Relaxed crystal structures

Ba3Sm4O9 (R3), relaxed in r2SCAN:
{"group": "R3", "cell": {"a": 6.22, "c": 26.163}, "sites": [["Ba", "3a", 0, 0, 0.003], ["Ba", "3a", 0, 0, 0.4275], ["Ba", "3a", 0, 0, 0.5961], ["Sm", "3a", 0, 0, 0.1677], ["Sm", "3a", 0, 0, 0.2946], ["Sm", "3a", 0, 0, 0.7306], ["Sm", "3a", 0, 0, 0.8564], ["O", "9b", 0.582, 0.0026, 0.0122], ["O", "9b", 0.3509, 0.089, 0.1246], ["O", "9b", 0.3216, 0.0848, 0.2367]]}

BaSm2O4 (Cmcm), relaxed in r2SCAN:
{"group": "Cmcm", "cell": {"a": 3.509, "b": 11.613, "c": 11.624}, "sites": [["Ba", "4c", 0, 0.387, 0.25], ["Sm", "8f", 0, 0.1334, 0.0719], ["O", "4b", 0, 0.5, 0], ["O", "4c", 0, 0.0514, 0.25], ["O", "8f", 0, 0.2388, 0.6045]]}

LiSmO2 (P4/mmm), relaxed in r2SCAN:
{"group": "P4/mmm", "cell": {"a": 3.88, "c": 3.117}, "sites": [["Li", "1a", 0, 0, 0], ["Sm", "1d", 0.5, 0.5, 0.5], ["O", "2f", 0, 0.5, 0]]}

Ra3Sm4O9 (R32), relaxed in r2SCAN:
{"group": "R32", "cell": {"a": 6.293, "c": 26.241}, "sites": [["Ra", "3a", 0, 0, 0], ["Ra", "6c", 0, 0, 0.4176], ["Sm", "6c", 0, 0, 0.1561], ["Sm", "6c", 0, 0, 0.2818], ["O", "9d", 0.5632, 0, 0], ["O", "18f", 0.0137, 0.4456, 0.4439]]}

Ra3Sm4O9 (P-6), relaxed in r2SCAN:
{"group": "P-6", "cell": {"a": 6.252, "c": 9.063}, "sites": [["Ra", "1a", 0, 0, 0], ["Ra", "2h", "1/3", "2/3", 0.2306], ["Sm", "2i", "2/3", "1/3", 0.1677], ["Sm", "1f", "2/3", "1/3", 0.5], ["Sm", "1b", 0, 0, 0.5], ["O", "3j", 0.5615, 0.0118, 0], ["O", "6l", 0.3408, 0.1156, 0.3342]]}

Cs2Sm4O7 (R32), relaxed in r2SCAN:
{"group": "R32", "cell": {"a": 6.439, "c": 29.802}, "sites": [["Cs", "6c", 0, 0, 0.427], ["Sm", "6c", 0, 0, 0.0732], ["Sm", "6c", 0, 0, 0.1805], ["O", "3a", 0, 0, 0], ["O", "18f", 0.3136, 0.1766, 0.1176]]}

LiSmO2 (C2/m), relaxed in r2SCAN:
{"group": "C2/m", "cell": {"a": 10.771, "b": 3.248, "c": 5.552, "beta": 101.91}, "sites": [["Li", "4i", 0.1365, 0, 0.3027], ["Sm", "4i", 0.3887, 0, 0.1981], ["O", "2a", 0, 0, 0], ["O", "2c", 0, 0, 0.5], ["O", "4i", 0.2681, 0, 0.7777]]}

LiSmO2 (Pnma), relaxed in r2SCAN:
{"group": "Pnma", "cell": {"a": 5.582, "b": 3.244, "c": 10.506}, "sites": [["Li", "4c", 0.1662, 0.25, 0.117], ["Sm", "4c", 0.3511, 0.25, 0.8621], ["O", "4c", 0.7233, 0.25, 0.9784], ["O", "4c", 0.911, 0.25, 0.2429]]}

LiSmO2 (Pnma), relaxed in PBEsol:
{"group": "Pnma", "cell": {"a": 5.54, "b": 3.223, "c": 10.461}, "sites": [["Li", "4c", 0.1551, 0.25, 0.1136], ["Sm", "4c", 0.359, 0.25, 0.861], ["O", "4c", 0.7254, 0.25, 0.9807], ["O", "4c", 0.9018, 0.25, 0.2438]]}
